Relaxed crystal structures

Bi4In2S9 (P-3c1), relaxed in r2SCAN+rVV10:
{"group": "P-3c1", "cell": {"a": 6.896, "c": 18.559}, "sites": [["Bi", "4d", "1/3", "2/3", 0.02], ["Bi", "4d", "1/3", "2/3", 0.3137], ["In", "4c", 0, 0, 0.1509], ["S", "6f", 0.2833, 0, 0.25], ["S", "12g", 0.0316, 0.348, 0.9142]]}

K2BiInS4 (P2/c), relaxed in r2SCAN+rVV10:
{"group": "P2/c", "cell": {"a": 7.661, "b": 8.041, "c": 6.901, "beta": 107.7}, "sites": [["Bi", "2e", 0, 0.1284, 0.25], ["In", "2e", 0, 0.6214, 0.25], ["K", "2f", 0.5, 0.3782, 0.25], ["K", "2f", 0.5, 0.8768, 0.25], ["S", "4g", 0.2094, 0.1394, 0.9771], ["S", "4g", 0.1994, 0.6151, 0.993]]}

Cs2BiInS4 (P2/c), relaxed in r2SCAN+rVV10:
{"group": "P2/c", "cell": {"a": 8.345, "b": 8.142, "c": 6.983, "beta": 106.48}, "sites": [["Bi", "2e", 0, 0.129, 0.25], ["In", "2e", 0, 0.6211, 0.25], ["Cs", "2f", 0.5, 0.3785, 0.25], ["Cs", "2f", 0.5, 0.8778, 0.25], ["S", "4g", 0.1875, 0.1399, 0.9697], ["S", "4g", 0.1792, 0.6151, 0.9859]]}

Ba2BiInS5 (Pnma), relaxed in r2SCAN+rVV10:
{"group": "Pnma", "cell": {"a": 12.336, "b": 8.918, "c": 9.165}, "sites": [["Ba", "8d", 0.1782, -0.0072, 0.3771], ["Bi", "4c", 0.0189, 0.25, 0.0406], ["In", "4c", 0.0949, 0.25, 0.6691], ["S", "8d", 0.0562, 0.04, 0.8339], ["S", "4c", 0.2875, 0.25, 0.6148], ["S", "4c", 0.9883, 0.25, 0.452], ["S", "4c", 0.2157, 0.25, 0.1256]]}

Ba2BiInSeS4 (Cmc21), relaxed in r2SCAN+rVV10:
{"group": "Cmc2_1", "cell": {"a": 4.206, "b": 18.473, "c": 12.859}, "sites": [["Ba", "4a", 0, 0.1161, 0], ["Ba", "4a", 0, 0.1289, 0.3746], ["Bi", "4a", 0, 0.2172, 0.6648], ["In", "4a", 0, 0.4422, 0.2492], ["Se", "4a", 0, 0.0427, 0.6329], ["S", "4a", 0, 0.2861, 0.0226], ["S", "4a", 0, 0.3133, 0.32], ["S", "4a", 0, 0.3568, 0.6851], ["S", "4a", 0, 0.4965, 0.9153]]}

BaSrBiInS5 (Cmc21), relaxed in r2SCAN+rVV10:
{"group": "Cmc2_1", "cell": {"a": 4.094, "b": 18.117, "c": 12.652}, "sites": [["Ba", "4a", 0, 0.1105, 0], ["Sr", "4a", 0, 0.1321, 0.3729], ["Bi", "4a", 0, 0.2151, 0.6613], ["In", "4a", 0, 0.4489, 0.2409], ["S", "4a", 0, 0.0449, 0.6297], ["S", "4a", 0, 0.2854, 0.0124], ["S", "4a", 0, 0.3177, 0.3173], ["S", "4a", 0, 0.3576, 0.6908], ["S", "4a", 0, 0.4885, 0.9092]]}

Sr2BiInS5 (Cmc21), relaxed in r2SCAN+rVV10:
{"group": "Cmc2_1", "cell": {"a": 4.062, "b": 17.785, "c": 12.426}, "sites": [["Sr", "4a", 0, 0.1101, 0], ["Sr", "4a", 0, 0.1294, 0.3717], ["Bi", "4a", 0, 0.2174, 0.6602], ["In", "4a", 0, 0.4477, 0.2382], ["S", "4a", 0, 0.0448, 0.6244], ["S", "4a", 0, 0.2817, 0.0093], ["S", "4a", 0, 0.316, 0.3207], ["S", "4a", 0, 0.3634, 0.6824], ["S", "4a", 0, 0.4933, 0.9127]]}

BaSrBiInSeS4 (Cmc21), relaxed in r2SCAN+rVV10:
{"group": "Cmc2_1", "cell": {"a": 4.111, "b": 18.23, "c": 12.849}, "sites": [["Ba", "4a", 0, 0.1126, 0], ["Sr", "4a", 0, 0.1413, 0.3643], ["Bi", "4a", 0, 0.2119, 0.6573], ["In", "4a", 0, 0.4503, 0.2408], ["S", "4a", 0, 0.043, 0.6317], ["S", "4a", 0, 0.2856, 0.011], ["S", "4a", 0, 0.318, 0.3127], ["S", "4a", 0, 0.3539, 0.6868], ["Se", "4a", 0, 0.4843, 0.913]]}

Ba2BiInSe5 (Pnma), relaxed in r2SCAN+rVV10:
{"group": "Pnma", "cell": {"a": 12.876, "b": 9.181, "c": 9.516}, "sites": [["Ba", "8d", 0.1762, 0.9933, 0.376], ["Bi", "4c", 0.0259, 0.25, 0.0321], ["In", "4c", 0.0982, 0.25, 0.6661], ["Se", "8d", 0.0603, 0.0324, 0.83], ["Se", "4c", 0.2918, 0.25, 0.6116], ["Se", "4c", 0.9885, 0.25, 0.4484], ["Se", "4c", 0.2219, 0.25, 0.1247]]}
